Relaxed structures from a DFT study of Nb on Ge's site in GeO2 (P42/mnm)

They can include metastable forms, forms that only their symmetry keeps from distorting, and reference structures, such as a clean host or a free molecule. Many lattices were held, and may come from another functional. Learned potentials proposed many of the starting structures, and made any amorphous part.

A supercell with the defect (47 Ge, 1 Nb and 96 O atoms, charge +1), relaxed in r2SCAN:
144
Lattice="0 8.8233 8.6103 8.8233 0 -8.6103 0 8.8233 -8.6103" pbc="T T T"
O 7.473 7.473 -14.356
Ge 8.819 8.819 -14.349
O 7.948 5.287 -12.916
Ge 6.617 6.618 -12.915
O 5.287 7.949 -12.915
O 7.96 9.675 -12.916
Ge 6.62 11.024 -12.916
Ge 8.787 4.447 -11.462
O 7.473 7.473 -11.475
Ge 4.448 8.787 -11.461
Ge 8.819 8.819 -11.482
O 5.752 10.17 -11.48
O 7.466 11.887 -11.483
Ge 8.822 13.237 -11.484
O 7.963 5.272 -10.029
Ge 6.617 6.617 -10.045
O 5.272 7.963 -10.028
O 3.551 9.683 -10.047
O 7.962 9.678 -10.049
Ge 6.619 11.029 -10.044
O 5.28 12.388 -10.038
O 7.965 14.093 -10.048
O 7.481 3.059 -8.611
Ge 4.417 4.417 -8.619
O 5.762 5.762 -8.613
O 3.059 7.481 -8.611
O 7.473 7.473 -8.613
Ge 4.406 8.829 -8.599
Ge 8.817 8.817 -8.619
O 1.345 10.168 -8.578
O 5.754 10.176 -8.611
O 3.066 11.89 -8.578
O 7.481 11.882 -8.61
Ge 4.417 13.241 -8.602
O 5.762 14.585 -8.608
O 7.473 16.297 -8.607
Ge 8.817 17.641 -8.602
O 7.962 0.855 -7.171
Ge 6.619 2.206 -7.177
O 5.28 3.564 -7.182
O 3.564 5.28 -7.182
O 7.965 5.27 -7.173
Ge 2.206 6.619 -7.177
Ge 6.618 6.618 -7.188
O 0.855 7.962 -7.171
O 5.27 7.965 -7.173
O 3.554 9.68 -7.165
O 7.956 9.671 -7.182
Ge 6.616 11.029 -7.177
O 5.273 12.38 -7.171
O 7.963 14.096 -7.192
Ge 6.617 15.441 -7.176
Ge 2.206 11.029 -7.145
O 3.085 3.085 -5.815
Ge 4.449 4.449 -5.755
Ge 8.789 8.789 -5.754
Ge 8.787 13.271 -5.759
O 5.752 1.347 -5.741
O 7.467 3.064 -5.738
Ge 8.822 4.414 -5.736
O 1.347 5.752 -5.741
O 5.769 5.769 -5.74
O 3.064 7.467 -5.738
O 7.467 7.467 -5.741
Ge 4.413 8.822 -5.736
O 1.346 10.17 -5.73
O 5.768 10.171 -5.738
O 3.065 11.889 -5.73
O 7.483 11.888 -5.74
Ge 4.416 13.239 -5.738
O 5.762 14.585 -5.745
O 3.599 0.814 -4.305
Nb 2.211 2.211 -4.305
O 5.249 3.546 -4.305
O 0.815 3.599 -4.305
O 3.546 5.249 -4.305
O 7.962 5.274 -4.305
Ge 2.201 6.621 -4.305
Ge 6.619 6.619 -4.305
O 0.852 7.96 -4.305
O 5.274 7.962 -4.305
O 3.558 9.677 -4.305
O 7.984 9.688 -4.305
Ge 2.206 11.029 -4.305
Ge 6.614 11.033 -4.305
O 0.854 12.381 -4.305
O 5.275 12.383 -4.305
O 3.56 14.098 -4.305
Ge 2.21 15.438 -4.305
Ge 4.449 4.449 -2.856
O 1.347 5.752 -2.87
O 5.769 5.769 -2.87
O 3.064 7.467 -2.873
O 7.467 7.467 -2.869
Ge 4.414 8.822 -2.874
Ge 8.788 8.788 -2.856
O 1.346 10.17 -2.88
O 5.768 10.171 -2.872
O 3.065 11.889 -2.88
O 7.483 11.888 -2.87
Ge 4.416 13.239 -2.872
O 1.348 14.591 -2.872
O 5.762 14.585 -2.865
O 3.065 16.306 -2.87
O 3.085 3.086 -2.795
Ge 2.206 11.029 -1.465
Ge 2.205 2.205 -1.36
O 0.86 3.551 -1.436
O 3.564 5.28 -1.428
Ge 2.206 6.619 -1.434
Ge 6.618 6.618 -1.423
O 0.855 7.962 -1.439
O 5.27 7.965 -1.437
O 3.554 9.68 -1.445
O 7.956 9.671 -1.428
Ge 6.616 11.029 -1.434
O 0.857 12.378 -1.445
O 5.273 12.38 -1.439
O 3.557 14.096 -1.439
Ge 2.206 15.44 -1.434
O 0.848 16.779 -1.428
Ge 0.005 4.407 0.012
O 1.353 5.754 -0.001
O 3.059 7.481 0
Ge 4.407 8.828 -0.012
O 1.345 10.168 -0.032
O 5.754 10.176 0.001
O 3.066 11.89 -0.032
Ge 0.005 13.23 -0.012
O 1.353 14.578 0.001
O 0.857 3.554 1.446
O 3.557 5.273 1.439
Ge 2.206 6.616 1.434
O 0.848 7.956 1.428
O 5.272 7.963 1.418
O 3.552 9.683 1.436
Ge 2.205 11.028 1.36
O 0.859 12.375 1.436
O 1.327 10.15 2.8
O 1.348 5.768 2.872
O 3.065 7.483 2.87
Ge 4.447 8.787 2.851
O 0.865 7.984 4.305
O 1.327 10.15 5.81
